Relaxed crystal structures

FeIn3O6 (P-6m2), relaxed in r2SCAN+U:
{"group": "P-6m2", "cell": {"a": 3.444, "c": 12.315}, "sites": [["Fe", "1c", "1/3", "2/3", 0], ["In", "1f", "2/3", "1/3", 0.5], ["In", "2g", 0, 0, 0.2411], ["O", "1a", 0, 0, 0], ["O", "1b", 0, 0, 0.5], ["O", "2h", "1/3", "2/3", 0.1607], ["O", "2i", "2/3", "1/3", 0.3232]]}

LiFeO2 (P-6m2), relaxed in r2SCAN+U:
{"group": "P-6m2", "cell": {"a": 3.433, "c": 3.909}, "sites": [["Fe", "1a", 0, 0, 0], ["Li", "1d", "1/3", "2/3", 0.5], ["O", "1c", "1/3", "2/3", 0], ["O", "1b", 0, 0, 0.5]]}

LiFeO2 (Pmmn), relaxed in r2SCAN+U:
{"group": "Pmmn", "origin": 2, "cell": {"a": 2.967, "b": 4.023, "c": 6.065}, "sites": [["Fe", "2a", 0.25, 0.25, 0.6492], ["Li", "2a", 0.25, 0.25, 0.105], ["O", "2b", 0.25, 0.75, 0.1425], ["O", "2b", 0.25, 0.75, 0.6036]]}

LiFeIn2O5 (P3m1), relaxed in r2SCAN+U:
{"group": "P3m1", "cell": {"a": 3.273, "c": 11.144}, "sites": [["Fe", "1a", 0, 0, 0], ["Li", "1a", 0, 0, 0.4982], ["In", "1b", "1/3", "2/3", 0.2789], ["In", "1c", "2/3", "1/3", 0.7193], ["O", "1b", "1/3", "2/3", 0.001], ["O", "1a", 0, 0, 0.1824], ["O", "1c", "2/3", "1/3", 0.3832], ["O", "1b", "1/3", "2/3", 0.6162], ["O", "1a", 0, 0, 0.8177]]}

LiInO2 (R-3m), relaxed in r2SCAN+U:
{"group": "R-3m", "cell": {"a": 3.176, "c": 14.966}, "sites": [["In", "3a", 0, 0, 0], ["Li", "3b", 0, 0, 0.5], ["O", "6c", 0, 0, 0.2535]]}
